Relaxed crystal structures

BaMg2Sb2 (P-3m1), relaxed in r2SCAN+U:
{"group": "P-3m1", "cell": {"a": 4.792, "c": 8.188}, "sites": [["Ba", "1a", 0, 0, 0], ["Mg", "2d", "1/3", "2/3", 0.3767], ["Sb", "2d", "1/3", "2/3", 0.7307]]}

SrCaSi (Pnma), relaxed in r2SCAN+U:
{"group": "Pnma", "cell": {"a": 8.098, "b": 4.933, "c": 9.097}, "sites": [["Sr", "4c", 0.0222, 0.25, 0.1794], ["Ca", "4c", 0.1475, 0.25, 0.5744], ["Si", "4c", 0.2681, 0.25, 0.895]]}

B2O3 (P3121), relaxed in r2SCAN+U:
{"group": "P3_121", "cell": {"a": 4.346, "c": 8.398}, "sites": [["B", "6c", 0.1682, 0.3977, 0.8914], ["O", "3a", 0.8398, 0, "1/3"], ["O", "6c", 0.1431, 0.5454, 0.462]]}
